Relaxed structures: Cmcm ScSi(001) on Fm-3m Au(111)

3 cells of ScSi(001) on 8 of Au(111), with [310] along [2-31]; the film is strained by +1.9% and −2.8% in the plane and +1.1% along its normal. The learned potential PET-MAD placed the film on the substrate, for up to three pairs of terminations. DFT then relaxed up to 6 Å on each side of the interface, with the rest of the substrate held and the rest of the film rigid, and the same atoms of each slab alone.

The interface (40 Au, 21 Sc and 21 Si atoms), relaxed in r2SCAN+rVV10:
82
Lattice="-1.4537 7.5535 0 -7.2684 -2.5178 0 0 0 36" pbc="T T F"
Au -7.267 -0.842 6.517
Au -4.359 -0.842 6.517
Au -5.813 1.676 6.517
Au -2.906 1.676 6.517
Au -7.267 4.194 6.517
Au -4.359 4.194 6.517
Au -1.452 4.194 6.517
Au -2.906 6.712 6.517
Au -5.814 -0.004 8.945
Au -2.907 -0.004 8.945
Au -7.268 2.514 8.945
Au -4.361 2.514 8.945
Au -1.454 2.514 8.945
Au -5.814 5.032 8.945
Au -2.907 5.032 8.945
Au -1.453 7.55 8.945
Au -5.815 -1.679 11.316
Au -7.268 0.839 11.316
Au -4.361 0.839 11.316
Au -1.454 0.839 11.316
Au -5.815 3.357 11.316
Au -2.907 3.357 11.316
Au -4.361 5.875 11.316
Au -1.454 5.875 11.316
Au -4.356 -0.884 13.622
Au -5.874 1.716 13.596
Au -2.86 1.702 13.618
Au -7.214 4.191 13.67
Au -1.419 4.157 13.668
Au -2.919 6.725 13.675
Au -7.231 -0.826 13.777
Au -4.352 4.165 13.78
Au -4.426 0.892 15.714
Au -8.548 4.879 15.978
Au -2.668 4.976 15.975
Au -1.854 1.81 16.229
Au -7.117 2.449 16.164
Au -5.379 5.765 16.233
Au -6.309 -0.322 17.278
Au -4.316 3.131 17.279
Sc -3.58 0.407 18.334
Si -0.781 0.771 18.266
Sc -1.601 3.745 18.308
Sc -6.935 4.577 18.306
Si -3.95 5.352 18.268
Si -6.056 1.834 18.368
Sc -6.422 -0.211 20.233
Si -2.009 1.753 20.177
Si -7.371 2.597 20.187
Sc -4.468 3.175 20.233
Si -5.413 5.928 20.177
Sc -2.536 6.517 20.215
Sc -3.546 0.389 22.021
Sc -1.605 3.74 22.048
Sc -6.93 4.588 22.048
Si -0.662 0.949 22.053
Si -5.983 1.79 22.059
Si -4.048 5.156 22.053
Sc -6.435 -0.193 23.898
Si -2.053 1.776 23.898
Si -7.383 2.615 23.898
Sc -4.497 3.164 23.898
Si -5.445 5.972 23.898
Sc -2.558 6.521 23.898
Sc -3.597 0.421 25.725
Si -0.701 0.979 25.726
Si -6.031 1.818 25.726
Sc -1.659 3.778 25.725
Sc -6.989 4.618 25.725
Si -4.093 5.175 25.726
Sc -6.457 -0.171 27.613
Si -2.066 1.777 27.573
Si -7.396 2.616 27.573
Sc -4.519 3.186 27.613
Si -5.458 5.973 27.573
Sc -2.581 6.543 27.613
Sc -3.553 0.395 29.375
Sc -1.614 3.752 29.375
Sc -6.945 4.591 29.375
Si -0.858 1.073 29.488
Si -6.188 1.912 29.488
Si -4.25 5.269 29.488

The strained slab of Cmcm ScSi(001) alone (21 Sc and 21 Si atoms), relaxed in r2SCAN+rVV10:
42
Lattice="-1.4537 7.5535 0 -7.2684 -2.5178 0 0 0 25.6" pbc="T T F"
Si -0.838 1.066 7.166
Si -6.168 1.905 7.166
Si -4.23 5.262 7.166
Sc -3.536 0.385 7.278
Sc -1.598 3.742 7.278
Sc -6.928 4.582 7.278
Sc -6.455 -0.168 9.064
Si -2.043 1.762 9.085
Si -7.373 2.602 9.085
Sc -4.517 3.189 9.064
Si -5.435 5.959 9.085
Sc -2.579 6.546 9.064
Sc -3.568 0.406 10.951
Si -0.673 0.966 10.954
Si -6.003 1.806 10.954
Sc -1.63 3.764 10.951
Sc -6.96 4.603 10.951
Si -4.065 5.163 10.954
Sc -6.432 -0.192 12.803
Si -2.05 1.777 12.803
Si -7.38 2.616 12.803
Sc -4.494 3.165 12.803
Si -5.442 5.974 12.803
Sc -2.556 6.522 12.803
Sc -3.595 0.423 14.63
Si -0.698 0.98 14.631
Si -6.028 1.82 14.631
Sc -1.656 3.78 14.63
Sc -6.987 4.619 14.63
Si -4.09 5.177 14.631
Sc -6.455 -0.169 16.518
Si -2.064 1.778 16.478
Si -7.394 2.617 16.478
Sc -4.516 3.188 16.518
Si -5.456 5.975 16.478
Sc -2.578 6.545 16.518
Sc -3.55 0.397 18.28
Sc -1.612 3.754 18.28
Sc -6.942 4.593 18.28
Si -0.855 1.074 18.393
Si -6.186 1.914 18.393
Si -4.247 5.271 18.393
